Relaxed structures from a DFT study of the reaction Si-O + NH3 → Si-NH2 + H-O of one molecule with one Si-O bond in organosilicate glass (SiCOH) with one methyl group to each Si (modelled as Si22C22O33H66)

They can include metastable forms, forms that only their symmetry keeps from distorting, and reference structures, such as a clean host or a free molecule. Many lattices were held, and may come from another functional. Learned potentials proposed many of the starting structures, and made any amorphous part.

A cell of the film after the reaction (22 C, 69 H, 1 N, 33 O and 22 Si atoms), relaxed in r2SCAN+rVV10:
147
Lattice="11.0894 -0.0019 -0.0105 -0.0254 12.0279 0.3979 -0.02 0.3939 12.4046" pbc="T T T"
H 5.299 1.191 0.232
H 1.193 1.815 0.154
C 5.886 2.11 0.297
Si 4.814 3.605 0.308
O 1.362 7.131 0.298
C 0.948 2.865 0.352
H 10.973 2.912 0.59
O 5.691 4.871 0.85
O 6.219 7.418 1.08
Si 6.444 9.045 1.138
H 6.46 2.073 1.227
O 3.73 6.607 1.229
O 3.57 3.363 1.34
H 4.056 9.548 1.358
Si 5.265 6.233 1.636
Si 2.152 6.625 1.631
Si 1.993 3.537 1.708
H 8.988 2.471 1.926
H 9.502 4.167 1.927
H 10.097 7.125 1.89
C 4.95 9.807 1.939
O 1.672 5.113 1.994
O 7.802 9.303 2.018
H 5.019 10.898 1.982
H 7.794 3.765 2.132
H 10.277 12.021 2.114
H 8.553 6.314 2.178
H 0.718 11.154 2.229
H 7.536 0.211 2.347
C 8.813 3.451 2.385
C 9.32 6.943 2.637
H 0.554 0.67 2.679
H 2.063 8.786 2.796
C 0.016 11.774 2.798
H 4.802 9.44 2.962
O 1.704 2.753 3.107
C 1.849 7.745 3.059
Si 8.591 8.527 3.212
H 6.087 0.702 3.252
H 0.818 7.702 3.42
C 5.385 5.962 3.451
H 9.768 6.385 3.462
H 4.717 5.14 3.737
H 6.654 11.068 3.745
C 6.967 12.115 3.688
H 6.396 5.701 3.778
O 9.776 9.481 3.75
H 2.508 7.481 3.895
H 5.079 6.856 4.003
Si 9.069 3.38 4.207
Si 10.473 10.856 4.251
O 7.516 8.26 4.409
Si 1.146 3.022 4.617
O 10.658 3.382 4.561
H 3.406 11.973 4.743
Si 8.013 0.494 4.763
H 4.225 1.45 4.822
O 8.346 2.082 4.851
O 8.44 4.694 4.929
H 2.099 5.284 4.871
O 9.414 11.74 5.111
C 3.807 0.512 5.207
O 0.593 10.439 5.263
C 2.136 4.347 5.436
O 1.259 1.637 5.461
H 3.186 4.036 5.5
H 10.243 7.412 5.494
H 0.046 5.893 5.643
H 4.864 7.822 5.942
Si 7.28 8.12 6.01
H 5.279 9.548 6.014
C 10.357 6.504 6.095
H 4.601 11.981 6.059
Si 2.402 0.873 6.342
Si 8.781 5.553 6.269
H 1.602 7.964 6.394
C 5.539 8.555 6.395
H 1.798 4.538 6.46
O 7.541 6.588 6.499
O 7.163 12.065 6.475
O 8.366 9.087 6.732
Si 0.87 10.26 6.858
H 10.221 2.197 7.015
H 10.711 6.803 7.086
C 1.841 8.723 7.145
H 2.912 8.937 7.08
H 10.194 0.587 7.391
O 1.709 11.557 7.371
O 8.868 4.516 7.52
H 5.361 8.53 7.474
O 2.858 1.827 7.577
N 9.999 1.522 7.744
O 10.546 10.263 7.658
Si 9.076 9.708 8.041
H 8.222 1.698 8.122
H 3.762 6.521 8.146
H 1.63 8.302 8.132
H 5.02 10.529 8.054
Si 7.029 11.981 8.103
H 5.112 5.397 8.339
O 7.305 1.411 8.375
H 4.631 12.214 8.427
O 8.176 10.917 8.612
C 5.354 11.415 8.596
C 4.406 6.03 8.885
Si 2.543 2.233 9.126
Si 9.122 4.638 9.132
O 2.635 3.857 9.231
O 9.206 8.574 9.177
Si 10.529 1.879 9.345
O 9.92 6.034 9.367
H 4.977 6.81 9.402
O 1.048 1.773 9.53
O 10.086 3.426 9.604
H 3.322 8.842 9.729
H 5.348 11.184 9.663
H 6.957 3.712 9.775
H 6.932 5.482 9.852
Si 3.363 5.056 10.049
H 4.733 1.617 10.132
C 7.538 4.596 10.062
Si 9.937 7.472 10.114
C 3.678 1.384 10.297
O 0.408 7.913 10.284
C 9.771 0.738 10.578
H 8.68 0.814 10.571
H 3.518 12.329 10.612
O 2.229 6.022 10.712
C 3.051 8.783 10.787
H 10.009 11.724 10.765
H 7.714 4.564 11.142
Si 1.745 7.525 11.116
H 2.705 9.776 11.097
O 4.227 4.371 11.241
H 5.877 9.799 11.181
H 3.409 1.674 11.317
H 3.951 8.54 11.361
H 7.63 9.803 11.395
H 10.141 0.981 11.58
H 8.017 7.176 11.632
C 9.091 7.356 11.733
H 1.073 3.82 11.827
C 6.685 10.119 11.847
H 6.574 2.515 11.868
H 6.681 11.215 11.87
H 9.516 6.526 12.307
H 9.225 8.268 12.322

A cell of the film after the gas was taken out (22 C, 66 H, 33 O and 22 Si atoms), relaxed in r2SCAN+rVV10:
143
Lattice="11.0894 -0.0019 -0.0105 -0.0254 12.0279 0.3979 -0.02 0.3939 12.4046" pbc="T T T"
Si 4.713 3.506 0.145
C 5.823 2.038 0.182
H 0.979 1.737 0.256
O 1.307 7.084 0.306
C 0.787 2.806 0.387
O 5.543 4.833 0.614
H 10.833 2.916 0.68
O 6.138 7.359 0.968
Si 6.335 8.987 1.089
H 6.197 1.859 1.194
O 3.477 3.301 1.184
O 3.663 6.573 1.264
H 3.956 9.499 1.44
Si 5.211 6.148 1.522
Si 2.084 6.568 1.646
Si 1.932 3.477 1.659
H 8.91 2.49 1.881
H 9.378 4.2 1.855
H 10.038 7.113 1.901
O 7.724 9.248 1.919
O 1.619 5.046 1.98
C 4.88 9.705 1.993
H 4.975 10.791 2.102
H 10.599 12.052 2.114
H 7.699 3.743 2.171
H 8.495 6.305 2.199
H 0.849 10.907 2.2
C 8.742 3.464 2.356
C 9.256 6.947 2.647
H 0.963 0.405 2.708
H 1.987 8.709 2.846
C 0.271 11.628 2.789
H 7.436 12.043 2.87
H 4.775 9.277 2.997
O 1.767 2.672 3.061
C 1.767 7.664 3.088
Si 8.519 8.55 3.155
C 5.462 5.787 3.311
H 6.086 0.571 3.449
H 0.735 7.617 3.445
H 9.697 6.411 3.49
H 4.843 4.928 3.6
H 6.498 5.556 3.575
O 9.699 9.535 3.641
H 5.155 6.641 3.925
H 2.423 7.382 3.92
C 6.961 11.977 3.855
H 6.649 10.938 3.994
Si 9.095 3.365 4.164
Si 10.547 10.795 4.204
O 10.691 3.293 4.442
O 7.437 8.342 4.362
Si 1.165 2.9 4.561
Si 8.139 0.474 4.793
O 8.343 2.078 4.787
O 8.508 4.674 4.925
H 2.086 5.162 4.894
H 4.349 1.492 4.996
O 9.565 11.804 5.008
H 3.79 11.895 4.95
O 1.303 1.482 5.344
O 0.561 10.228 5.263
C 3.981 0.542 5.401
C 2.131 4.211 5.434
H 3.184 3.918 5.51
H 10.344 7.329 5.568
H 0.059 5.764 5.752
Si 7.319 8.173 5.975
H 4.881 8.06 6.149
C 10.393 6.419 6.177
H 5.45 9.743 6.205
Si 2.411 0.799 6.327
Si 8.769 5.543 6.273
H 1.735 7.856 6.347
O 7.545 6.616 6.397
H 4.75 12.15 6.423
H 1.767 4.367 6.455
C 5.66 8.722 6.54
O 8.512 9.071 6.623
O 7.477 12.098 6.63
Si 0.925 10.12 6.844
C 1.917 8.594 7.133
H 2.986 8.823 7.145
H 10.734 6.704 7.176
O 1.786 11.426 7.288
O 8.724 4.537 7.549
O 2.686 1.78 7.599
H 5.595 8.703 7.635
O 10.655 10.113 7.729
H 3.234 6.068 7.915
Si 9.18 9.535 8.018
O 8.997 1.18 8.112
H 4.596 4.948 8.053
H 1.651 8.138 8.091
Si 7.766 12.159 8.226
H 5.845 1.539 8.288
C 3.963 5.642 8.614
C 6.246 0.61 8.708
O 8.257 10.674 8.707
O 0.369 1.769 8.826
Si 1.948 2.057 9.027
H 4.598 6.457 8.976
O 9.237 8.274 9.018
H 5.448 11.868 9.007
Si 8.853 4.607 9.172
Si 9.927 1.708 9.336
O 2.131 3.626 9.409
O 9.919 5.782 9.543
H 6.816 5.903 9.586
O 9.438 3.205 9.733
H 6.488 4.171 9.67
H 3.292 8.639 9.691
H 6.422 0.768 9.777
C 7.215 4.945 9.935
Si 3.089 4.796 9.997
Si 9.943 7.304 10.109
O 0.414 7.757 10.248
C 2.694 0.943 10.294
H 3.771 1.125 10.368
H 2.524 11.929 10.385
C 9.779 0.602 10.806
O 2.169 5.849 10.831
C 3.084 8.57 10.762
O 4.131 4.108 11.04
H 7.277 4.987 11.027
H 10.037 11.602 10.952
Si 1.722 7.386 11.135
H 2.826 9.573 11.12
H 8.752 0.579 11.187
H 7.317 9.722 11.236
H 5.582 10.081 11.239
H 2.258 1.073 11.288
H 4 8.255 11.273
H 10.424 0.945 11.62
H 7.993 7.265 11.611
C 9.072 7.401 11.716
H 0.887 3.697 11.823
C 6.503 10.153 11.826
H 6.667 2.579 11.928
H 6.724 11.219 11.958
H 9.246 8.358 12.217
H 5.269 1.533 12.261
H 9.443 6.609 12.374

A cell of the film with the gas or its products, at a minimum along the reaction's path (22 C, 69 H, 1 N, 33 O and 22 Si atoms), relaxed in r2SCAN+rVV10:
147
Lattice="11.9226 0.101 -0.072 0.0994 11.7058 -0.0318 -0.0716 -0.0326 11.9666" pbc="T T T"
C 7.215 3.178 -0.036
O 4.677 4.564 -0.034
Si 6.298 4.768 -0.036
O 2.192 3.709 0.132
O 0.572 1.614 0.295
O 6.082 0.243 0.65
Si 4.482 0.532 0.575
O 4.222 2.108 0.74
Si 3.66 3.629 0.828
Si 9.916 10.667 0.833
H 7.044 2.661 0.91
H 0.076 5.57 1.02
O 10.322 0.485 1.097
H 3.075 8.673 1.08
O 6.676 5.665 1.263
H 4.209 7.32 1.266
O 8.344 10.569 1.281
H 2.463 7.043 1.39
Si 11.48 1.555 1.48
H 11.982 9.557 1.544
C 3.268 7.745 1.63
H 10.608 8.449 1.64
O 10.726 2.969 1.749
C 10.924 9.48 1.821
O 3.878 11.451 1.777
Si 7.125 11.464 1.871
O 9.132 5.019 1.999
C 11.926 5.54 2.032
H 8.337 8.019 2.148
H 8.456 1.735 2.373
Si 10.552 4.405 2.484
H 0.963 5.044 2.451
Si 7.729 5.691 2.49
H 11.784 6.526 2.486
C 3.619 4.136 2.596
H 3.279 5.166 2.725
H 1.108 0.022 2.818
O 6.126 10.584 2.839
C 7.698 1.156 2.906
H 10.833 9.676 2.895
C 0.49 0.898 3.043
H 4.632 4.085 3.014
C 7.987 7.434 3.004
H 6.915 1.846 3.239
H 2.969 3.481 3.188
Si 4.556 10.953 3.184
H 7.052 7.889 3.341
H 1.157 1.689 3.405
Si 3.39 8.091 3.442
O 7.115 4.716 3.653
O 3.736 9.675 3.7
H 8.168 0.732 3.802
H 11.728 0.74 3.786
H 8.729 7.531 3.802
H 0.99 8.246 3.907
O 4.665 7.25 4.046
H 4.744 1.529 4.094
O 10.547 4.182 4.092
C 1.839 7.752 4.393
C 4.344 0.584 4.477
H 1.622 6.681 4.46
H 3.296 0.756 4.746
H 10.993 7.408 5.029
Si 7.08 4.824 5.278
H 4.891 0.33 5.39
H 1.909 8.14 5.416
H 9.251 1.706 5.581
H 5.001 3.543 5.589
Si 10.067 4.013 5.631
Si 5.157 7.141 5.598
O 6.547 6.306 5.664
H 6.062 9.409 5.666
H 11.003 1.771 5.784
H 6.422 2.506 5.823
O 8.601 4.693 5.826
H 9.435 7.614 5.865
C 6.015 3.507 6
C 10.523 7.611 5.996
C 10.063 2.235 6.091
H 0.174 11.385 6.163
O 3.966 6.294 6.335
H 10.831 8.607 6.325
C 5.441 8.807 6.341
H 1.93 11.318 6.344
H 4.498 9.341 6.501
O 11.069 4.851 6.602
C 1 11.606 6.846
H 0.921 0.981 7.055
H 5.939 3.66 7.082
H 9.948 2.091 7.17
Si 10.967 6.341 7.258
H 5.97 8.724 7.295
H 3.638 1.189 7.579
H 2.071 4.33 7.889
Si 3.787 6.083 7.939
H 7.939 3.062 8.048
H 3.702 3.636 7.968
O 0.48 6.508 8.039
O 0.994 9.072 8.03
H 8.363 11.374 7.997
H 4.768 11.598 8.181
C 3.065 4.446 8.332
O 9.837 6.306 8.434
Si 0.826 10.642 8.405
C 4.137 0.813 8.477
H 8.971 4.232 8.505
O 5.285 6.252 8.534
O 2.902 7.305 8.547
H 4.888 1.553 8.779
Si 1.34 7.671 8.779
N 8.45 3.424 8.852
O 11.309 10.995 9.043
O 7.553 7.48 9.073
O 9.801 8.848 9.059
C 8.493 11.415 9.084
H 8.544 0.758 9.397
H 2.975 4.329 9.418
Si 9.141 7.401 9.416
H 7.746 3.824 9.471
O 2.01 11.015 9.455
Si 9.915 10.379 9.613
H 7.567 11.059 9.552
H 11.139 3.067 9.698
H 0.318 4.352 9.658
Si 6.191 6.871 9.718
Si 2.956 0.493 9.855
H 5.114 9.05 10.015
O 2.121 1.84 10.208
C 11.803 3.723 10.274
O 6.629 5.593 10.623
C 1.04 7.805 10.59
C 5.31 8.184 10.657
H 0.06 8.23 10.823
H 11.169 4.267 10.983
H 4.345 7.826 11.026
H 1.797 8.474 11.014
H 6.826 2.468 11.133
H 1.134 6.833 11.087
O 3.902 11.685 11.117
Si 1.163 2.662 11.236
C 9.409 6.923 11.176
O 9.979 10.27 11.233
H 9.175 5.865 11.325
H 10.444 7.086 11.488
H 5.901 8.527 11.515
H 8.221 3.31 11.829
H 8.759 7.499 11.844

A cell of the film with the gas or its products, at a minimum along the reaction's path (22 C, 69 H, 1 N, 33 O and 22 Si atoms), relaxed in r2SCAN+rVV10:
147
Lattice="11.9226 0.101 -0.072 0.0994 11.7058 -0.0318 -0.0716 -0.0326 11.9666" pbc="T T T"
H 9.305 7.467 0.019
O 4.327 4.8 0.178
O 0.391 1.543 0.261
O 2.03 3.58 0.425
O 6 0.218 0.57
Si 4.428 0.623 0.661
O 4.302 2.231 0.712
H 0.108 5.418 0.834
Si 3.541 3.642 1.009
Si 9.899 10.688 0.971
O 6.735 4.662 1.205
H 2.965 8.672 1.173
H 3.306 6.941 1.341
H 4.637 8.095 1.272
O 8.294 10.639 1.261
O 10.296 0.487 1.357
Si 11.586 1.438 1.63
H 7.895 7.537 1.562
C 3.622 7.94 1.657
H 11.823 9.361 1.719
H 8.202 2.05 1.836
C 11.928 5.596 1.846
Si 7.106 11.6 1.8
O 9.219 4.681 1.946
H 10.317 8.447 1.87
C 10.768 9.434 2.004
O 3.922 11.686 1.992
H 11.63 6.619 2.095
O 11.082 2.867 2.203
Si 7.734 5.211 2.353
H 0.992 5.317 2.353
Si 10.706 4.41 2.541
C 7.706 7.044 2.519
H 1.345 11.342 2.498
C 7.614 1.471 2.552
C 3.569 3.996 2.816
C 0.779 0.54 2.932
H 6.771 2.097 2.863
H 6.73 7.381 2.878
O 6.206 10.792 2.912
H 3.19 4.995 3.049
H 10.713 9.681 3.07
H 1.589 1.214 3.228
H 4.607 3.958 3.168
H 8.46 7.385 3.238
Si 4.65 11.102 3.342
H 8.241 1.297 3.433
H 2.982 3.267 3.386
Si 3.585 8.183 3.486
O 7.245 4.481 3.728
H 0.219 0.27 3.833
H 1.145 8.309 3.808
O 3.897 9.762 3.816
O 10.67 4.646 4.147
O 4.793 7.301 4.161
H 1.751 6.718 4.304
C 1.973 7.791 4.306
H 4.891 1.594 4.407
C 4.465 0.639 4.725
H 9.867 1.783 4.918
H 3.426 0.819 5.023
H 11.325 7.562 5.248
Si 7.204 4.715 5.335
H 11.552 2.058 5.359
H 1.993 8.122 5.352
H 5.014 0.302 5.61
C 10.52 2.274 5.649
Si 10.242 4.084 5.615
O 6.742 6.249 5.617
H 9.592 7.426 5.615
H 6.426 9.373 5.646
Si 5.397 7.16 5.668
H 5.047 3.6 5.813
O 8.698 4.503 5.918
C 10.582 7.614 6.049
H 6.419 2.495 6.054
C 6.077 3.528 6.176
H 0.163 11.433 6.215
C 5.833 8.807 6.374
O 4.245 6.38 6.52
H 10.588 8.625 6.465
H 1.909 11.333 6.479
H 10.326 1.863 6.642
H 4.933 9.39 6.602
O 11.121 4.878 6.733
C 0.96 11.639 6.934
H 0.887 1.013 7.14
H 6.068 3.757 7.248
H 6.431 8.699 7.284
Si 10.91 6.366 7.365
H 3.587 1.218 7.764
H 2.116 4.458 7.871
H 3.729 3.734 8.016
Si 3.836 6.194 8.081
O 0.884 9.118 8.147
H 8.195 2.693 8.293
O 0.333 6.563 8.303
H 8.182 11.304 8.256
H 4.621 11.54 8.323
C 3.087 4.543 8.373
O 9.642 6.321 8.404
H 9.223 3.937 8.544
O 2.819 7.388 8.502
Si 0.707 10.694 8.488
N 9.136 2.922 8.611
C 4.055 0.779 8.651
Si 1.285 7.735 8.896
H 4.853 1.455 8.978
O 5.196 6.386 8.951
O 11.154 11.044 9.053
O 9.817 8.794 9.265
C 8.317 11.234 9.34
H 2.925 4.386 9.445
O 7.498 7.548 9.379
H 5.128 9.524 9.402
H 11.431 3.295 9.482
Si 9.101 7.354 9.54
H 9.174 2.686 9.601
O 1.838 11.088 9.59
H 5.586 3.702 9.708
H 8.216 0.543 9.781
Si 9.872 10.346 9.766
H 7.453 10.707 9.76
Si 2.825 0.523 9.999
H 7.292 4.011 10.045
Si 6.014 7.317 10
H 0.358 4.644 10.082
O 2.063 1.929 10.293
C 5.199 8.93 10.318
C 11.806 3.824 10.365
C 6.339 3.73 10.502
C 1.143 7.894 10.726
H 4.184 8.787 10.699
H 6.442 2.723 10.923
H 10.947 4.104 10.984
H 0.129 8.163 11.039
H 1.813 8.69 11.068
H 5.753 9.517 11.059
C 9.523 6.718 11.211
H 1.433 6.968 11.238
H 10.6 6.552 11.295
O 3.562 0.01 11.357
Si 1.066 2.661 11.351
H 9.022 5.77 11.43
O 6.14 6.468 11.386
O 10.097 10.329 11.377
Si 5.846 4.925 11.81

A cell of the film with the gas or its products, at a minimum along the reaction's path (22 C, 69 H, 1 N, 33 O and 22 Si atoms), relaxed in r2SCAN+rVV10:
147
Lattice="11.9226 0.101 -0.072 0.0994 11.7058 -0.0318 -0.0716 -0.0326 11.9666" pbc="T T T"
O 1.815 3.497 0.504
Si 4.486 0.778 0.723
O 6.105 0.608 0.804
Si 9.791 10.625 0.804
O 4.111 2.314 0.974
Si 3.354 3.758 0.997
O 6.993 3.97 0.959
H 7.404 7.073 0.992
O 10.251 0.421 1.075
H 11.899 5.805 1.129
Si 11.464 1.481 1.248
O 8.206 10.639 1.202
H 4.074 8.564 1.253
H 2.367 8.96 1.437
H 2.887 7.266 1.456
H 11.711 9.258 1.532
O 10.834 2.925 1.64
C 3.155 8.278 1.776
H 10.181 8.42 1.82
H 5.917 6.739 1.891
C 7.009 6.673 1.928
C 10.674 9.396 1.856
O 3.917 11.576 1.859
Si 7.166 11.654 1.932
O 9.159 4.844 2.215
Si 7.537 4.93 2.164
C 11.857 5.57 2.197
H 8.49 1.93 2.273
H 1.223 11.525 2.371
C 0.705 0.805 2.628
Si 10.629 4.25 2.552
H 0.935 5.175 2.587
H 1.545 1.498 2.739
C 3.415 4.402 2.72
H 11.58 6.484 2.734
H 3.113 5.448 2.801
H 7.352 7.309 2.751
C 7.95 1.242 2.928
H 10.684 9.724 2.902
O 6.17 10.823 2.942
H 4.449 4.34 3.077
Si 4.612 11.215 3.302
H 2.788 3.813 3.399
H 7.244 1.829 3.522
H 0.184 0.749 3.592
H 8.678 0.78 3.604
O 6.959 4.334 3.573
Si 3.379 8.436 3.602
H 4.873 1.851 4.011
O 3.816 9.982 3.958
O 10.744 3.783 4.111
O 4.616 7.478 4.084
H 1.003 8.644 4.186
C 4.441 0.956 4.474
H 1.592 7.005 4.528
C 1.851 8.068 4.574
H 3.402 1.185 4.737
H 11.105 7.56 5.034
Si 7.177 4.795 5.125
O 6.667 6.325 5.287
H 4.989 0.757 5.401
O 8.758 4.829 5.483
Si 5.327 7.211 5.521
Si 10.157 4.013 5.608
H 1.977 8.334 5.63
H 6.358 9.425 5.697
H 9.499 7.62 5.783
H 9.256 1.739 5.863
H 5.244 3.528 5.957
C 10.574 7.69 5.981
H 6.745 2.609 6.153
C 6.301 3.607 6.224
H 0.221 11.391 6.321
O 4.276 6.315 6.386
H 10.793 8.692 6.362
C 5.77 8.787 6.367
H 1.982 11.36 6.428
C 9.9 2.398 6.455
O 11.184 4.938 6.47
H 10.845 1.877 6.629
H 4.866 9.34 6.647
C 1.069 11.624 6.974
H 0.975 0.999 7.184
Si 11.056 6.392 7.201
H 6.372 3.946 7.264
H 6.363 8.597 7.268
H 9.421 2.553 7.428
H 3.533 1.099 7.583
H 3.754 3.564 7.589
H 2.174 4.363 7.573
H 8.568 11.33 7.842
Si 3.975 5.976 7.944
O 0.569 6.587 7.984
C 3.152 4.342 8.067
O 1.284 9.105 8.157
H 4.658 11.523 8.209
O 9.925 6.261 8.374
C 4.107 0.792 8.462
Si 0.959 10.649 8.538
H 4.922 1.509 8.589
O 3.058 7.173 8.553
O 5.402 5.955 8.738
Si 1.518 7.627 8.797
C 8.599 11.366 8.936
O 9.84 8.797 9.005
H 3.004 4.048 9.109
O 7.632 7.362 9.126
O 11.406 10.887 9.129
H 8.62 0.705 9.27
H 11.459 3.496 9.318
H 7.634 11.009 9.314
Si 9.241 7.33 9.39
H 5.7 3.385 9.546
Si 9.961 10.312 9.589
O 2.05 11.143 9.643
H 0.809 4.581 9.665
H 8.987 3.283 9.84
Si 3.016 0.631 9.942
Si 6.357 6.651 9.859
C 0.125 3.892 10.168
H 4.939 8.615 10.174
O 2.226 2.016 10.261
N 5.793 3.149 10.532
H 5.714 2.142 10.646
C 1.243 7.703 10.616
H 11.363 4.593 10.701
O 7.002 5.469 10.767
C 5.406 7.878 10.837
C 8.745 3.175 10.902
H 0.325 8.236 10.879
H 2.081 8.264 11.045
H 8.71 2.106 11.146
H 1.234 6.715 11.088
C 9.647 6.928 11.144
O 3.918 0.24 11.24
Si 1.071 2.7 11.193
O 9.882 10.208 11.207
Si 7.122 3.943 11.307
H 4.575 4.216 11.289
H 9.449 5.882 11.383
H 10.698 7.135 11.355
H 4.611 7.362 11.385
H 9.562 3.598 11.489
H 6.036 8.415 11.554
O 0.162 1.499 11.818
H 9.05 7.544 11.823
O 3.993 4.735 11.904

A cell of the film after the reaction (22 C, 69 H, 1 N, 33 O and 22 Si atoms), relaxed in r2SCAN+rVV10:
147
Lattice="11.9226 0.101 -0.072 0.0994 11.7058 -0.0318 -0.0716 -0.0326 11.9666" pbc="T T T"
O 1.9 3.757 0.198
O 4.162 4.992 0.239
H 5.076 5.082 0.555
Si 4.485 0.844 0.684
O 6.106 0.726 0.805
Si 9.826 10.693 0.8
O 4.029 2.371 0.864
O 6.798 4.136 0.927
O 10.355 0.475 0.992
Si 3.313 3.822 1.007
H 7.68 7.13 1.01
H 11.762 5.924 1.2
H 4.018 8.638 1.188
O 8.236 10.774 1.158
Si 11.615 1.462 1.267
H 2.901 7.287 1.428
H 2.302 8.958 1.417
O 11.049 2.943 1.606
H 11.677 9.279 1.62
C 3.128 8.313 1.738
H 10.103 8.53 1.926
C 10.644 9.482 1.925
O 3.932 11.668 1.851
Si 7.182 11.756 1.909
C 7.285 6.767 1.962
H 6.222 7.029 2.02
O 9.117 4.6 2.126
Si 7.536 4.952 2.138
H 8.544 1.994 2.241
C 11.72 5.655 2.26
Si 10.633 4.199 2.537
H 1.182 11.41 2.5
C 0.712 0.715 2.73
H 0.815 5.359 2.671
C 3.167 4.21 2.805
H 11.337 6.52 2.814
H 7.785 7.307 2.774
H 1.589 1.347 2.9
C 7.982 1.332 2.905
O 6.199 10.896 2.905
H 2.893 5.253 2.983
H 10.658 9.854 2.956
H 2.454 3.569 3.334
H 4.154 4.066 3.261
Si 4.639 11.27 3.277
H 7.295 1.948 3.491
O 6.889 4.414 3.537
H 8.698 0.862 3.59
Si 3.396 8.475 3.555
H 0.123 0.699 3.654
O 3.85 10.017 3.903
O 4.638 7.506 4.009
H 4.932 1.874 4.058
O 10.72 3.698 4.087
H 1.04 8.715 4.191
C 4.481 0.975 4.492
H 1.61 7.068 4.529
C 1.887 8.127 4.564
H 3.447 1.218 4.763
H 11.166 7.696 5.009
Si 7.156 4.848 5.094
O 6.678 6.388 5.272
H 5.024 0.739 5.413
O 8.754 4.864 5.38
Si 5.314 7.244 5.469
Si 10.136 4.031 5.568
H 2.038 8.396 5.616
H 9.523 7.663 5.679
H 6.322 9.463 5.691
C 10.585 7.762 5.931
H 9.215 1.783 5.954
H 5.228 3.613 5.97
H 6.71 2.655 6.093
C 6.295 3.663 6.205
O 4.248 6.324 6.293
C 5.712 8.822 6.337
O 11.185 4.995 6.358
H 10.748 8.752 6.369
H 1.927 11.391 6.411
H 0.165 11.479 6.352
C 9.849 2.478 6.514
H 4.799 9.371 6.591
H 10.786 1.966 6.748
C 1.038 11.676 6.985
Si 11.045 6.43 7.122
H 0.985 1.047 7.208
H 6.401 3.958 7.254
H 6.276 8.626 7.255
H 3.6 0.973 7.531
H 9.344 2.705 7.46
H 2.257 4.346 7.561
H 3.846 3.606 7.863
Si 3.979 6.061 7.874
O 0.541 6.599 7.949
H 8.544 11.235 7.864
C 3.184 4.431 8.138
O 1.203 9.133 8.139
H 4.769 11.463 8.209
O 9.879 6.271 8.257
C 4.18 0.721 8.423
O 3.039 7.267 8.43
H 4.959 1.481 8.537
Si 0.94 10.682 8.538
O 5.421 6.14 8.621
Si 1.494 7.652 8.744
O 9.93 8.763 9.041
C 8.577 11.279 8.958
H 2.933 4.309 9.196
O 7.672 7.404 9.198
O 11.399 10.941 9.157
H 8.555 0.625 9.283
H 11.374 3.018 9.278
H 7.627 10.887 9.339
H 0.529 4.318 9.382
Si 9.286 7.298 9.369
Si 9.983 10.288 9.612
O 2.07 11.138 9.62
Si 6.347 6.692 9.831
Si 3.076 0.599 9.893
H 8.953 3.188 9.977
C -0.008 3.602 10.012
O 2.327 2.02 10.164
H 5.02 8.71 10.206
N 5.856 2.967 10.424
H 4.886 3.257 10.365
H 5.932 1.96 10.511
H 11.177 4.259 10.521
C 1.282 7.658 10.573
O 6.88 5.435 10.706
C 5.41 7.908 10.843
H 0.337 8.105 10.895
C 8.629 3.11 11.019
H 1.369 6.654 11.006
H 2.093 8.264 10.992
Si 1.158 2.686 11.091
H 10.865 6.617 11.097
C 9.782 6.756 11.06
O 3.948 0.227 11.22
O 9.918 10.181 11.232
H 8.545 2.045 11.271
Si 6.989 3.91 11.264
H 9.31 5.814 11.342
H 4.557 7.417 11.32
H 6.031 8.365 11.621
H 9.409 3.518 11.662
H 9.518 7.51 11.807
O 0.469 1.463 11.923
